Computed properties of AgHg2GaS4 (I-42m)

AgHg2GaS4 was derived from AgHg2GaSe4 (I-42m; itself a constructed crystal) by replacing Se by S.

How was it computed?
VASP relaxed the cell in r2SCAN, with PBE PAW potentials (S, Ga_d, Ag, Hg), a 450 eV cutoff, Gaussian smearing of 0.02 eV. A copy was also relaxed with the hybrid HSE06 (VASP) and PBEsol (VASP).

Computing times, on virtual CPUs of a shared Intel Xeon server
Method | k-points | One run
r2SCAN (VASP) | 6×6×6 | not given
PBEsol (VASP) | 6×6×6 | not given
r2SCAN+D3(BJ) (GPAW) | 6×6×6 | 3.6 min on 4 CPUs
TASK (GPAW) | 6×6×6 | 3.4 min on 2 CPUs
PBE0-1/3 (VASP) | 4×4×4 | not given
HSE06 (VASP) | 3×3×3 | not given
One run is the wall time to compute the 8-atom cell from scratch, at fixed geometry with those k-points, plus any analysis of its bands, orbitals and charges, which differs between methods. Semilocal runs correct the energies, forces and stresses of HSE06 (VASP) for a coarse k-mesh, and a single run's time leaves them out.

Spin-orbit coupling is left out of the properties listed below, though the crystal holds Hg. The formation energy's elemental references include the S8 molecule. The HSE06 k-mesh is coarse, which can put its gap about 0.1 eV off.

Where are the atoms?
The crystal is tetragonal (I-42m). Its primitive cell in extended XYZ format, in Å:
8
Lattice="-2.9209 2.9209 5.572 2.9209 -2.9209 5.572 2.9209 2.9209 -5.572" pbc="T T T"
Ga 0 0 5.572
S 1.347 -1.347 4.301
S 1.574 1.574 1.271
S -1.347 1.347 4.301
S 1.347 1.347 6.843
Ag 0 0 0
Hg 2.921 0 2.786
Hg 0 2.921 2.786

What does the calculation predict?
Property | r2SCAN | HSE06 | PBEsol
Band gap (eV) | 0.52 | 1.22 | 0.12
Formation energy (eV/atom) | −0.414 | −0.418 | −0.345
Volume per atom (Å³) | 23.77 | 23.86 | 23.15
Bulk modulus (GPa) | 63 | n/a | 65
Harmonic-mean electron mass (m_e) | 0.081 | 0.123 | n/a

In r2SCAN the gap is direct; the valence edge is mainly S p and Ag d; the conduction edge is mainly Hg s and S s. PBE0-1/3 typically makes a semiconductor's gap 1.1 eV too wide. The hybrid PBE0-1/3 in the program VASP disagrees on the band gap, giving 2.39 eV.

What is known of its stability?
At 0 K, PBEsol finds no imaginary vibration at the zone centre.